Relaxed point defects in ZrHf2Se6 (P-31m)

Each is one defect in a periodic cell, named by the atoms that it adds and removes. Nearby atoms may have rearranged, and its site needn't be the most stable one. Unless it was free, the lattice is the bulk crystal's, which may come from another functional.

One Se vacancy (Hf12Se35Zr6, charge +2), loosely relaxed in r2SCAN+rVV10:
53
Lattice="0 -11.2913 0 -9.7785 -5.6456 0 0 0 -12.3998" pbc="T T T"
Zr -6.558 -11.291 -12.267
Hf -3.241 -9.381 -12.272
Hf -3.254 -1.906 -12.29
Se -1.031 -9.463 -10.854
Se -4.453 -7.538 -10.859
Se -1.026 -1.844 -10.87
Se -7.598 -13.285 -10.843
Se -4.322 -11.284 -10.776
Se -7.592 -9.283 -10.848
Se -1.061 -5.641 -10.823
Se -4.422 -3.765 -10.838
Se -8.675 -15.037 -7.75
Se -5.427 -13.192 -7.755
Se -8.714 -11.296 -7.761
Se -2.189 -11.292 -7.759
Se -8.677 -7.539 -7.762
Se -2.161 -7.546 -7.763
Se -5.465 -5.649 -7.768
Se -2.155 -3.742 -7.76
Se -5.418 -9.386 -7.749
Zr -6.525 -11.291 -6.201
Hf -9.77 -9.408 -6.195
Hf -3.25 -9.403 -6.2
Hf -6.521 -7.528 -6.189
Hf -0.001 -7.526 -6.189
Zr -3.265 -5.645 -6.207
Hf -6.514 -3.766 -6.189
Hf -3.257 -1.885 -6.205
Zr -0.001 -0.001 -6.189
Se -7.617 -13.196 -4.629
Se -4.324 -11.291 -4.648
Se -7.613 -9.39 -4.626
Se -1.092 -9.389 -4.623
Se -4.354 -7.548 -4.634
Se -7.586 -5.643 -4.63
Se -1.071 -5.639 -4.637
Se -4.347 -3.747 -4.631
Se -1.1 -1.908 -4.635
Se -5.371 -13.083 -1.612
Se -2.32 -11.295 -1.603
Se -5.349 -9.513 -1.603
Se -8.636 -15.071 -1.515
Se -8.671 -11.307 -1.543
Se -2.174 -7.566 -1.546
Se -8.664 -7.522 -1.548
Se -5.515 -5.644 -1.502
Se -2.177 -3.721 -1.535
Hf -6.388 -14.848 -0.181
Zr -0.222 -11.287 -0.214
Hf -6.403 -7.734 -0.211
Hf -9.775 -9.424 -0.027
Hf -0.018 -7.512 -0.014
Zr -3.224 -5.651 -0.002

One Hf vacancy (Hf11Se36Zr6, charge -4), loosely relaxed in r2SCAN+rVV10:
53
Lattice="0 -11.2913 0 -9.7785 -5.6456 0 0 0 -12.3998" pbc="T T T"
Hf -6.619 -14.993 -12.398
Zr -6.662 -11.375 -12.388
Hf -3.267 -1.89 -12.315
Se -4.352 -11.267 -10.879
Se -7.604 -9.361 -10.854
Se -4.368 -7.543 -10.855
Se -4.354 -3.785 -10.88
Se -1.064 -1.898 -10.886
Se -7.553 -13.205 -10.808
Se -1.128 -9.434 -10.802
Se -7.577 -5.653 -10.846
Se -1.061 -5.613 -10.841
Se -8.677 -15.03 -7.759
Se -5.436 -13.194 -7.772
Se -8.707 -11.292 -7.762
Se -2.179 -11.285 -7.776
Se -8.673 -7.547 -7.75
Se -2.163 -7.542 -7.766
Se -5.453 -5.654 -7.757
Se -2.153 -3.75 -7.774
Se -5.421 -9.379 -7.75
Hf -3.26 -13.171 -6.237
Zr -6.515 -11.29 -6.194
Hf -9.776 -9.416 -6.202
Hf -3.255 -9.411 -6.21
Hf -6.522 -7.526 -6.166
Hf -0.001 -7.526 -6.202
Zr -9.775 -5.644 -6.201
Zr -3.262 -5.645 -6.207
Hf -6.513 -3.764 -6.197
Se -1.108 -1.907 -4.657
Se -7.617 -13.2 -4.644
Se -4.319 -11.293 -4.648
Se -7.619 -9.402 -4.628
Se -1.092 -9.39 -4.642
Se -4.343 -7.551 -4.637
Se -7.592 -5.636 -4.626
Se -1.068 -5.644 -4.64
Se -4.351 -3.737 -4.647
Se -8.652 -15.054 -1.568
Se -5.412 -13.191 -1.558
Se -2.208 -11.32 -1.556
Se -8.686 -11.236 -1.594
Se -2.218 -7.561 -1.598
Se -2.171 -3.72 -1.561
Se -5.407 -9.421 -1.51
Se -8.715 -7.521 -1.525
Se -5.426 -5.618 -1.527
Hf -6.509 -7.512 -0.09
Zr -0.003 -11.12 -0.005
Hf -9.772 -9.518 -0.01
Hf -3.15 -9.356 -0.003
Zr -3.098 -5.732 -0.015

One Hf vacancy (Hf11Se36Zr6, charge -2, atomic moments summing to 1.3 μB), loosely relaxed in r2SCAN+rVV10:
53
Lattice="0 -11.2913 0 -9.7785 -5.6456 0 0 0 -12.3998" pbc="T T T"
Hf -6.566 -15.019 -12.398
Hf -3.254 -1.878 -12.369
Zr -6.591 -11.368 -12.313
Hf -0.023 -3.821 -12.333
Se -1.119 -9.428 -10.88
Se -4.37 -7.556 -10.859
Se -7.593 -5.654 -10.857
Se -4.348 -3.751 -10.855
Se -1.086 -1.844 -10.853
Se -7.576 -13.206 -10.828
Se -4.283 -11.263 -10.84
Se -7.602 -9.366 -10.815
Se -1.07 -5.61 -10.832
Se -8.677 -15.032 -7.756
Se -5.425 -13.193 -7.764
Se -8.709 -11.296 -7.764
Se -2.185 -11.292 -7.763
Se -8.681 -7.547 -7.757
Se -2.165 -7.544 -7.764
Se -5.451 -5.651 -7.763
Se -2.158 -3.745 -7.76
Se -5.419 -9.383 -7.749
Hf -3.263 -13.172 -6.214
Zr -6.517 -11.295 -6.204
Hf -9.775 -9.414 -6.205
Hf -3.252 -9.408 -6.202
Hf -6.52 -7.523 -6.191
Hf -0.003 -7.526 -6.202
Zr -9.775 -5.645 -6.198
Zr -3.26 -5.644 -6.202
Hf -6.513 -3.768 -6.202
Se -1.101 -1.905 -4.654
Se -7.618 -13.199 -4.648
Se -4.324 -11.29 -4.648
Se -7.612 -9.394 -4.642
Se -1.091 -9.39 -4.639
Se -4.356 -7.552 -4.647
Se -7.588 -5.638 -4.636
Se -1.069 -5.643 -4.641
Se -4.349 -3.743 -4.642
Se -8.652 -15.045 -1.568
Se -5.41 -13.176 -1.553
Se -2.211 -11.315 -1.596
Se -5.463 -9.421 -1.552
Se -8.69 -7.589 -1.563
Se -2.203 -7.557 -1.572
Se -2.154 -3.723 -1.555
Se -8.685 -11.248 -1.519
Se -5.441 -5.643 -1.546
Zr -9.747 -16.829 -0.098
Hf -3.218 -9.361 -0.071
Hf -6.522 -7.525 -0.038
Zr -3.151 -5.7 -0.007

One Hf vacancy (Hf11Se36Zr6, charge -3, atomic moments summing to 0.7 μB), relaxed in r2SCAN+rVV10:
53
Lattice="0 -11.2913 0 -9.7785 -5.6456 0 0 0 -12.3998" pbc="T T T"
Hf -6.63 -14.985 -12.384
Zr -6.625 -11.34 -12.38
Hf -3.277 -1.912 -12.343
Se -4.344 -11.291 -10.853
Se -4.364 -7.55 -10.851
Se -1.046 -5.613 -10.864
Se -4.348 -3.778 -10.88
Se -1.079 -1.916 -10.873
Se -7.577 -13.179 -10.83
Se -1.151 -9.469 -10.803
Se -7.596 -9.351 -10.844
Se -7.587 -5.649 -10.833
Se -8.68 -15.031 -7.758
Se -5.43 -13.195 -7.767
Se -8.709 -11.296 -7.764
Se -2.183 -11.292 -7.766
Se -8.679 -7.547 -7.755
Se -2.161 -7.546 -7.769
Se -5.45 -5.65 -7.757
Se -2.156 -3.75 -7.767
Se -5.419 -9.382 -7.746
Hf -3.261 -13.172 -6.226
Zr -6.519 -11.295 -6.198
Hf -9.774 -9.416 -6.204
Hf -3.251 -9.408 -6.208
Hf -6.524 -7.522 -6.178
Hf -0.003 -7.526 -6.202
Zr -9.776 -5.644 -6.199
Zr -3.257 -5.647 -6.206
Hf -6.517 -3.766 -6.199
Se -4.323 -11.291 -4.652
Se -1.103 -1.907 -4.656
Se -7.621 -13.198 -4.643
Se -7.613 -9.396 -4.639
Se -1.091 -9.391 -4.64
Se -4.353 -7.552 -4.644
Se -7.589 -5.635 -4.629
Se -1.067 -5.644 -4.639
Se -4.351 -3.744 -4.649
Se -5.419 -13.186 -1.556
Se -2.208 -11.321 -1.56
Se -8.657 -11.207 -1.599
Se -2.194 -7.586 -1.57
Se -2.157 -3.728 -1.565
Se -8.677 -15.048 -1.549
Se -5.408 -9.394 -1.536
Se -8.692 -7.51 -1.545
Se -5.438 -5.619 -1.532
Hf -6.5 -7.485 -0.062
Zr -0.011 -11.159 -0.004
Hf -9.749 -9.484 -0.019
Hf -3.188 -9.387 -0.002
Zr -3.103 -5.737 -0.028

One Hf vacancy (Hf11Se36Zr6, charge -1, atomic moments summing to 1.9 μB), loosely relaxed in r2SCAN+rVV10:
53
Lattice="0 -11.2913 0 -9.7785 -5.6456 0 0 0 -12.3998" pbc="T T T"
Hf -6.542 -15.036 -12.376
Hf -3.264 -13.165 -12.383
Hf -0.005 -3.773 -12.376
Zr -6.573 -11.347 -12.32
Se -7.605 -13.209 -10.872
Se -1.074 -9.369 -10.933
Se -4.37 -7.551 -10.853
Se -1.057 -5.631 -10.912
Se -4.303 -11.265 -10.829
Se -7.61 -9.36 -10.819
Se -7.581 -5.67 -10.84
Se -4.333 -3.757 -10.84
Se -1.096 -1.878 -10.835
Se -8.679 -15.031 -7.764
Se -5.428 -13.192 -7.773
Se -8.71 -11.295 -7.764
Se -2.184 -11.283 -7.772
Se -8.676 -7.549 -7.754
Se -2.161 -7.544 -7.771
Se -5.451 -5.652 -7.753
Se -2.155 -3.751 -7.759
Se -5.422 -9.382 -7.747
Hf -3.262 -13.171 -6.219
Zr -6.517 -11.297 -6.206
Hf -9.773 -9.412 -6.199
Hf -3.251 -9.405 -6.202
Hf -6.52 -7.524 -6.187
Hf -0.002 -7.526 -6.203
Zr -3.257 -5.651 -6.194
Zr -9.774 -5.645 -6.205
Hf -6.517 -3.762 -6.208
Se -4.32 -11.289 -4.654
Se -4.348 -3.739 -4.653
Se -1.104 -1.902 -4.658
Se -7.62 -13.196 -4.643
Se -7.613 -9.401 -4.633
Se -1.09 -9.391 -4.64
Se -4.353 -7.553 -4.636
Se -7.588 -5.633 -4.638
Se -1.064 -5.643 -4.635
Se -2.202 -11.309 -1.583
Se -5.443 -9.417 -1.556
Se -8.675 -7.565 -1.585
Se -5.46 -5.64 -1.571
Se -2.167 -3.705 -1.563
Se -8.653 -15.056 -1.526
Se -5.417 -13.179 -1.548
Se -8.741 -11.308 -1.469
Se -2.153 -7.55 -1.511
Zr -9.761 -16.876 -0.052
Hf -3.236 -9.38 -0.05
Hf -6.514 -7.528 -0.02
Zr -3.212 -5.679 -0.038

One Zr vacancy (Hf12Se36Zr5, charge -4), relaxed in r2SCAN+rVV10:
53
Lattice="0 -11.2913 0 -9.7785 -5.6456 0 0 0 -12.3998" pbc="T T T"
Hf -6.64 -7.456 -12.395
Hf 0 -3.628 -12.397
Zr -3.258 -5.647 -12.301
Se -7.603 -13.169 -10.852
Se -1.099 -9.367 -10.853
Se -4.356 -7.569 -10.88
Se -1.029 -5.652 -10.875
Se -4.369 -3.715 -10.883
Se -4.334 -11.287 -10.847
Se -7.6 -9.407 -10.846
Se -7.528 -5.64 -10.821
Se -1.109 -1.928 -10.828
Se -8.677 -15.037 -7.763
Se -5.426 -13.184 -7.752
Se -2.195 -11.286 -7.761
Se -5.426 -9.402 -7.756
Se -2.154 -7.559 -7.779
Se -8.677 -7.544 -7.76
Se -5.476 -5.644 -7.775
Se -2.15 -3.73 -7.784
Se -8.697 -11.288 -7.739
Zr -3.259 -5.641 -6.26
Hf -6.516 -15.052 -6.192
Hf -9.776 -13.181 -6.203
Zr 0 -11.29 -6.202
Hf -3.269 -9.406 -6.207
Hf -6.507 -7.531 -6.198
Hf 0 -3.755 -6.201
Hf -3.26 -1.885 -6.212
Zr -6.517 -11.294 -6.143
Se -1.08 -5.649 -4.665
Se -4.35 -3.752 -4.652
Se -7.627 -13.207 -4.621
Se -4.301 -11.293 -4.629
Se -7.624 -9.377 -4.625
Se -1.1 -9.392 -4.643
Se -4.35 -7.535 -4.648
Se -7.583 -5.651 -4.645
Se -1.099 -1.9 -4.642
Se -8.66 -15.004 -1.581
Se -2.239 -11.291 -1.587
Se -8.67 -7.563 -1.554
Se -2.169 -7.529 -1.557
Se -5.434 -5.645 -1.552
Se -2.165 -3.757 -1.552
Se -5.399 -13.215 -1.526
Se -8.735 -11.279 -1.53
Se -5.411 -9.36 -1.529
Zr -6.507 -11.285 -0.104
Hf -6.635 -15.12 0
Hf -9.767 -13.304 -0.009
Hf -3.134 -13.098 -0.005
Hf -3.133 -9.481 -0.01

One Zr vacancy (Hf12Se36Zr5, charge -2, atomic moments summing to 1.3 μB), relaxed in r2SCAN+rVV10:
53
Lattice="0 -11.2913 0 -9.7785 -5.6456 0 0 0 -12.3998" pbc="T T T"
Zr -3.253 -5.645 -12.364
Hf -0.017 -7.604 -12.319
Hf -6.568 -3.818 -12.32
Se -4.328 -11.307 -10.86
Se -7.626 -9.4 -10.862
Se -1.102 -9.381 -10.854
Se -7.559 -5.645 -10.852
Se -1.102 -1.909 -10.901
Se -7.595 -13.164 -10.805
Se -4.351 -7.542 -10.847
Se -1.059 -5.597 -10.846
Se -4.309 -3.719 -10.844
Se -8.676 -15.036 -7.764
Se -5.422 -13.185 -7.755
Se -8.706 -11.291 -7.753
Se -2.192 -11.29 -7.759
Se -5.421 -9.394 -7.761
Se -8.679 -7.543 -7.76
Se -2.158 -7.549 -7.766
Se -5.455 -5.644 -7.764
Se -2.154 -3.737 -7.77
Zr -9.777 -16.933 -6.202
Hf -9.776 -13.177 -6.205
Zr -6.516 -11.291 -6.183
Hf -9.776 -9.406 -6.2
Hf -3.26 -9.404 -6.202
Hf -6.514 -7.532 -6.203
Zr -3.26 -5.641 -6.222
Hf -6.518 -3.764 -6.203
Hf -3.256 -1.882 -6.202
Se -1.069 -5.646 -4.653
Se -7.619 -13.197 -4.636
Se -4.319 -11.293 -4.642
Se -7.617 -9.384 -4.637
Se -1.097 -9.39 -4.642
Se -4.351 -7.54 -4.646
Se -7.582 -5.647 -4.647
Se -4.353 -3.748 -4.647
Se -1.095 -1.898 -4.644
Se -5.46 -13.215 -1.561
Se -8.713 -11.336 -1.558
Se -2.214 -11.287 -1.551
Se -5.419 -9.391 -1.554
Se -2.178 -3.772 -1.602
Se -8.667 -15.022 -1.503
Se -8.667 -7.554 -1.549
Se -2.145 -7.531 -1.546
Se -5.441 -5.624 -1.548
Hf -3.202 -13.117 -0.085
Hf -9.757 -9.329 -0.087
Zr -6.518 -11.29 -0.041
Hf -3.19 -9.445 -0.004
Hf -6.578 -7.483 0.001

One Zr vacancy (Hf12Se36Zr5, charge -3, atomic moments summing to 0.7 μB), relaxed in r2SCAN+rVV10:
53
Lattice="0 -11.2913 0 -9.7785 -5.6456 0 0 0 -12.3998" pbc="T T T"
Hf -6.599 -15.096 -12.391
Hf -6.655 -7.436 -12.383
Hf -0.014 -3.657 -12.394
Zr -3.274 -5.682 -12.336
Se -1.07 -9.389 -10.864
Se -4.357 -7.578 -10.887
Se -1.048 -5.663 -10.867
Se -4.363 -3.736 -10.862
Se -7.599 -13.165 -10.849
Se -4.329 -11.291 -10.846
Se -7.611 -9.397 -10.835
Se -7.574 -5.616 -10.838
Se -1.132 -1.954 -10.824
Se -8.678 -15.032 -7.759
Se -2.186 -11.293 -7.768
Se -2.16 -7.557 -7.778
Se -8.685 -7.544 -7.766
Se -5.458 -5.649 -7.772
Se -2.151 -3.731 -7.764
Se -5.427 -13.186 -7.749
Se -8.7 -11.293 -7.75
Se -5.42 -9.389 -7.745
Hf -3.26 -13.166 -6.207
Zr -6.519 -11.291 -6.16
Hf -9.772 -9.406 -6.201
Hf -3.252 -9.41 -6.206
Hf -6.523 -7.524 -6.2
Hf -0.003 -7.529 -6.205
Zr -9.777 -5.645 -6.202
Zr -3.255 -5.644 -6.244
Hf -6.515 -3.77 -6.198
Se -4.355 -7.545 -4.66
Se -1.074 -5.642 -4.655
Se -4.348 -3.75 -4.656
Se -7.623 -13.204 -4.641
Se -4.316 -11.286 -4.634
Se -7.615 -9.377 -4.628
Se -1.09 -9.391 -4.64
Se -7.589 -5.642 -4.636
Se -1.097 -1.904 -4.647
Se -8.636 -14.977 -1.58
Se -2.2 -11.316 -1.568
Se -2.16 -7.533 -1.573
Se -5.439 -5.642 -1.563
Se -2.172 -3.77 -1.558
Se -5.406 -13.197 -1.542
Se -8.724 -11.269 -1.537
Se -5.412 -9.354 -1.516
Se -8.699 -7.545 -1.54
Zr -6.497 -11.252 -0.069
Hf -9.76 -13.275 -0.01
Hf -3.113 -9.494 -0.022
Hf -3.168 -1.839 -0.013

One Zr vacancy (Hf12Se36Zr5, charge -1, atomic moments summing to 1.9 μB), relaxed in r2SCAN+rVV10:
53
Lattice="0 -11.2913 0 -9.7785 -5.6456 0 0 0 -12.3998" pbc="T T T"
Hf -6.538 -7.508 -12.376
Hf -0.009 -7.549 -12.367
Zr -3.263 -5.643 -12.386
Hf -6.542 -3.797 -12.345
Se -1.063 -1.865 -10.956
Se -1.098 -9.386 -10.919
Se -7.594 -5.65 -10.91
Se -7.607 -13.169 -10.825
Se -4.33 -11.296 -10.849
Se -7.607 -9.416 -10.839
Se -4.336 -7.546 -10.83
Se -1.074 -5.622 -10.823
Se -4.327 -3.727 -10.832
Se -8.681 -15.038 -7.765
Se -2.191 -11.286 -7.761
Se -5.423 -9.401 -7.756
Se -2.153 -7.555 -7.769
Se -8.677 -7.542 -7.766
Se -5.46 -5.642 -7.767
Se -2.154 -3.735 -7.778
Se -5.422 -13.183 -7.75
Se -8.704 -11.291 -7.749
Hf -6.522 -15.052 -6.203
Hf -9.774 -13.177 -6.2
Zr -6.517 -11.288 -6.182
Hf -3.26 -9.404 -6.196
Hf -6.514 -7.53 -6.208
Zr -9.777 -5.646 -6.202
Zr -3.257 -5.648 -6.222
Hf 0 -3.757 -6.205
Hf -3.251 -1.882 -6.202
Se -1.069 -5.643 -4.656
Se -4.351 -3.752 -4.656
Se -7.621 -13.2 -4.626
Se -4.314 -11.293 -4.637
Se -7.62 -9.38 -4.637
Se -1.096 -9.393 -4.64
Se -4.352 -7.535 -4.648
Se -7.583 -5.648 -4.644
Se -1.094 -1.898 -4.639
Se -5.445 -13.204 -1.574
Se -8.696 -11.311 -1.581
Se -5.435 -9.387 -1.577
Se -2.165 -7.517 -1.566
Se -5.441 -5.637 -1.554
Se -2.164 -3.763 -1.581
Se -8.708 -15.067 -1.45
Se -2.177 -11.283 -1.497
Se -8.674 -7.547 -1.487
Hf -3.23 -13.135 -0.06
Zr -6.507 -11.289 -0.018
Hf -9.762 -9.383 -0.037
Hf -3.234 -9.426 -0.029

One interstitial Se atom (Hf12Se37Zr6, charge -2), loosely relaxed in r2SCAN+rVV10:
55
Lattice="0 -11.2913 0 -9.7785 -5.6456 0 0 0 -12.3998" pbc="T T T"
Hf -6.528 -15.031 -12.304
Hf -3.27 -13.15 -12.271
Zr -6.535 -11.285 -12.294
Hf -3.274 -9.413 -12.285
Hf -6.535 -7.529 -12.291
Hf -0.014 -7.516 -12.279
Zr -3.282 -5.639 -12.348
Hf -0.002 -3.762 -12.258
Se -1.017 -9.536 -10.962
Se -7.77 -5.631 -10.973
Se -1.024 -1.746 -10.944
Se -4.368 -7.539 -10.759
Se -1.092 -5.642 -10.75
Se -4.374 -3.741 -10.764
Se -7.622 -13.186 -10.71
Se -4.34 -11.272 -10.7
Se -7.608 -9.387 -10.696
Se -5.412 -13.18 -7.856
Se -8.688 -11.292 -7.854
Se -5.41 -9.396 -7.854
Se -2.172 -7.549 -7.905
Se -5.437 -5.661 -7.912
Se -2.158 -3.749 -7.899
Se -8.759 -15.184 -7.661
Se -2.012 -11.299 -7.629
Se -8.762 -7.399 -7.639
Zr -6.503 -11.29 -6.258
Hf -9.772 -9.421 -6.319
Hf -3.251 -9.401 -6.307
Hf -6.498 -7.524 -6.319
Hf -0.005 -7.524 -6.337
Zr -3.247 -5.644 -6.31
Hf -6.506 -3.774 -6.344
Hf -3.262 -1.902 -6.309
Zr -9.768 -5.65 -5.651
Se -7.603 -13.191 -4.759
Se -4.325 -11.293 -4.726
Se -7.602 -9.393 -4.734
Se -1.247 -9.072 -4.679
Se -4.347 -7.55 -4.739
Se -1.079 -5.651 -4.74
Se -7.196 -5.628 -4.684
Se -4.339 -3.765 -4.738
Se -1.268 -2.228 -4.675
Se -9.755 -5.666 -3.102
Se -8.525 -14.702 -1.535
Se -5.44 -13.171 -1.463
Se -8.709 -11.283 -1.451
Se -2.569 -11.297 -1.531
Se -5.428 -9.375 -1.455
Se -8.53 -7.874 -1.514
Se -2.181 -7.537 -1.467
Se -5.46 -5.642 -1.478
Se -2.175 -3.737 -1.444
Zr -0.007 -11.284 -0.552

One interstitial Se atom (Hf12Se37Zr6, charge -1, atomic moments summing to 0.7 μB), relaxed in r2SCAN+rVV10:
55
Lattice="0 -11.2913 0 -9.7785 -5.6456 0 0 0 -12.3998" pbc="T T T"
Zr -3.335 -5.736 -12.388
Zr -6.609 -11.415 -12.326
Hf -3.356 -9.51 -12.299
Hf -6.588 -7.649 -12.301
Hf -0.104 -7.604 -12.318
Hf -6.563 -3.867 -12.336
Hf -0.078 -3.865 -12.273
Hf -3.334 -1.977 -12.27
Se -1.083 -9.626 -10.971
Se -7.823 -5.729 -10.982
Se -1.094 -1.862 -10.927
Se -7.697 -13.297 -10.76
Se -4.426 -7.628 -10.775
Se -1.166 -5.753 -10.767
Se -4.441 -3.864 -10.777
Se -4.403 -11.373 -10.726
Se -7.677 -9.483 -10.729
Se -2.101 -7.451 -7.872
Se -5.38 -5.559 -7.875
Se -5.34 -13.067 -7.827
Se -8.611 -11.179 -7.836
Se -5.354 -9.304 -7.827
Se -2.084 -3.636 -7.843
Se -8.685 -15.07 -7.678
Se -1.959 -11.202 -7.619
Se -8.694 -7.308 -7.631
Hf -6.448 -14.954 -6.334
Hf -9.699 -13.068 -6.332
Hf -3.22 -13.065 -6.269
Hf -9.674 -9.33 -6.288
Hf -3.194 -9.282 -6.3
Hf -6.421 -7.422 -6.301
Zr -3.171 -5.518 -6.278
Zr -6.444 -11.196 -6.214
Zr -9.704 -16.837 -5.717
Se -7.542 -13.095 -4.729
Se -4.255 -11.182 -4.695
Se -7.528 -9.291 -4.7
Se -1.152 -8.974 -4.676
Se -4.287 -7.455 -4.721
Se -7.169 -5.504 -4.676
Se -1.011 -5.545 -4.728
Se -4.276 -3.662 -4.719
Se -1.177 -2.096 -4.617
Se -0.009 -0.008 -3.111
Se -8.606 -14.843 -1.591
Se -5.504 -13.271 -1.488
Se -8.769 -11.388 -1.48
Se -2.612 -11.426 -1.528
Se -5.492 -9.476 -1.48
Se -8.625 -7.957 -1.53
Se -2.253 -7.641 -1.505
Se -5.523 -5.75 -1.509
Se -2.236 -3.836 -1.474
Zr -0.075 -0.096 -0.494

One interstitial Hf atom (Hf13Se36Zr6, charge +4), loosely relaxed in r2SCAN+rVV10:
55
Lattice="0 -11.2913 0 -9.7785 -5.6456 0 0 0 -12.3998" pbc="T T T"
Zr -6.454 -11.289 -12.361
Hf -3.289 -9.475 -12.362
Hf -6.522 -7.527 -12.391
Zr -3.295 -5.578 -12.352
Hf -6.458 -3.75 -12.363
Hf -0.032 -3.715 -12.349
Zr -0.038 -0.083 -12.339
Hf -0.004 -7.537 -12.092
Se -7.621 -9.417 -10.85
Se -4.326 -7.556 -10.864
Se -7.598 -5.619 -10.854
Se -7.565 -13.187 -10.775
Se -4.311 -11.321 -10.824
Se -1.125 -9.435 -10.774
Se -1.084 -5.595 -10.771
Se -4.341 -3.713 -10.821
Se -1.138 -1.906 -10.806
Se -8.656 -15.086 -7.821
Se -5.457 -13.198 -7.75
Se -2.185 -11.274 -7.752
Se -8.685 -11.247 -7.819
Se -5.435 -9.348 -7.781
Se -8.648 -7.551 -7.803
Se -2.225 -7.561 -7.829
Se -5.472 -5.686 -7.78
Se -2.143 -3.763 -7.74
Hf -0.005 -7.522 -6.508
Zr -6.464 -11.22 -6.258
Zr -9.748 -5.716 -6.257
Hf -3.269 -13.172 -6.209
Hf -3.316 -9.412 -6.234
Hf -9.737 -9.338 -6.246
Zr -3.333 -5.648 -6.247
Hf -6.492 -3.828 -6.24
Hf -6.538 -7.533 -6.118
Se -7.661 -13.196 -4.678
Se -1.072 -9.369 -4.668
Se -1.044 -5.68 -4.678
Se -4.364 -3.765 -4.655
Se -1.094 -1.905 -4.657
Se -4.33 -11.279 -4.645
Se -7.622 -9.422 -4.622
Se -4.344 -7.55 -4.635
Se -7.606 -5.627 -4.626
Hf -9.777 -13.173 -3.102
Se -5.44 -13.187 -1.577
Se -2.173 -11.279 -1.58
Se -2.145 -3.765 -1.569
Se -8.708 -14.999 -1.519
Se -8.736 -11.322 -1.533
Se -5.415 -9.402 -1.546
Se -8.699 -7.548 -1.543
Se -2.121 -7.545 -1.532
Se -5.444 -5.627 -1.541
Hf -3.257 -13.166 -0.084

One interstitial Hf atom (Hf13Se36Zr6, charge +3, atomic moments summing to 0.7 μB), relaxed in r2SCAN+rVV10:
55
Lattice="0 -11.2913 0 -9.7785 -5.6456 0 0 0 -12.3998" pbc="T T T"
Zr -6.471 -11.283 -12.37
Hf -3.282 -9.469 -12.364
Hf -6.464 -3.768 -12.361
Hf -0.025 -3.728 -12.363
Zr -3.297 -5.592 -12.35
Zr -0.032 -0.066 -12.349
Hf -0.01 -7.535 -12.206
Se -7.614 -9.397 -10.854
Se -4.339 -7.563 -10.861
Se -7.59 -13.197 -10.811
Se -4.314 -11.32 -10.832
Se -1.114 -9.414 -10.794
Se -7.602 -5.63 -10.846
Se -1.083 -5.614 -10.796
Se -4.337 -3.711 -10.825
Se -1.14 -1.91 -10.828
Se -8.661 -15.06 -7.799
Se -8.696 -11.272 -7.809
Se -5.435 -9.354 -7.766
Se -2.193 -7.554 -7.799
Se -8.649 -7.55 -7.775
Se -5.471 -5.681 -7.777
Se -5.447 -13.192 -7.747
Se -2.191 -11.288 -7.745
Se -2.14 -3.755 -7.745
Hf -9.776 -13.165 -6.395
Zr -6.484 -11.235 -6.253
Zr -3.32 -5.639 -6.251
Hf -3.268 -13.176 -6.196
Hf -9.74 -9.36 -6.238
Hf -3.302 -9.412 -6.228
Zr -9.753 -5.694 -6.242
Hf -6.495 -3.82 -6.239
Hf -6.528 -7.53 -6.117
Se -4.336 -11.281 -4.65
Se -1.09 -1.908 -4.66
Se -7.618 -13.195 -4.645
Se -7.62 -9.414 -4.621
Se -1.089 -9.397 -4.643
Se -4.332 -7.544 -4.635
Se -7.602 -5.624 -4.624
Se -1.065 -5.65 -4.648
Se -4.369 -3.773 -4.649
Hf -0.002 -7.528 -3.101
Se -5.453 -13.194 -1.572
Se -8.715 -11.294 -1.56
Se -2.175 -11.278 -1.582
Se -2.167 -7.545 -1.561
Se -5.436 -5.627 -1.556
Se -2.15 -3.769 -1.565
Se -8.689 -15.034 -1.545
Se -5.412 -9.394 -1.547
Se -8.695 -7.547 -1.546
Hf -3.263 -13.162 -0.084
Hf -6.522 -7.52 -0.005

One interstitial Zr atom (Hf12Se36Zr7, charge +4), relaxed in r2SCAN+rVV10:
55
Lattice="0 -11.2913 0 -9.7785 -5.6456 0 0 0 -12.3998" pbc="T T T"
Hf -6.517 -7.525 -12.384
Zr -6.449 -11.278 -12.346
Hf -3.3 -9.47 -12.347
Zr -3.308 -5.577 -12.337
Hf -6.451 -3.762 -12.348
Hf -0.028 -3.713 -12.334
Zr -0.028 -0.082 -12.324
Hf -0.004 -7.538 -12.08
Se -7.56 -13.188 -10.772
Se -4.306 -11.326 -10.811
Se -7.616 -9.406 -10.836
Se -1.13 -9.435 -10.768
Se -4.333 -7.553 -10.844
Se -7.591 -5.628 -10.836
Se -1.091 -5.597 -10.767
Se -4.339 -3.708 -10.801
Se -1.142 -1.902 -10.8
Se -8.653 -15.086 -7.836
Se -5.444 -13.196 -7.756
Se -2.198 -11.278 -7.766
Se -8.688 -11.247 -7.834
Se -5.439 -9.356 -7.797
Se -8.64 -7.551 -7.792
Se -2.221 -7.555 -7.831
Se -5.475 -5.684 -7.801
Se -2.151 -3.767 -7.765
Hf -9.777 -13.169 -6.521
Zr -6.468 -11.223 -6.273
Hf -9.753 -9.345 -6.26
Zr -9.76 -5.708 -6.273
Zr -3.343 -5.64 -6.261
Hf -6.488 -3.829 -6.256
Hf -3.322 -9.413 -6.248
Hf -3.257 -1.89 -6.216
Hf -6.514 -7.532 -6.123
Se -7.643 -13.201 -4.697
Se -4.333 -11.287 -4.665
Se -1.087 -9.372 -4.692
Se -1.061 -5.678 -4.703
Se -4.368 -3.763 -4.661
Se -1.083 -1.901 -4.664
Se -7.629 -9.415 -4.645
Se -4.326 -7.546 -4.637
Se -7.611 -5.633 -4.649
Zr -9.776 -13.172 -3.1
Se -5.449 -13.187 -1.561
Se -2.171 -11.276 -1.557
Se -2.143 -3.771 -1.553
Se -8.692 -15.008 -1.495
Se -8.727 -11.309 -1.508
Se -5.417 -9.398 -1.544
Se -8.695 -7.547 -1.531
Se -2.138 -7.541 -1.506
Se -5.445 -5.629 -1.54
Hf -3.261 -13.171 -0.079
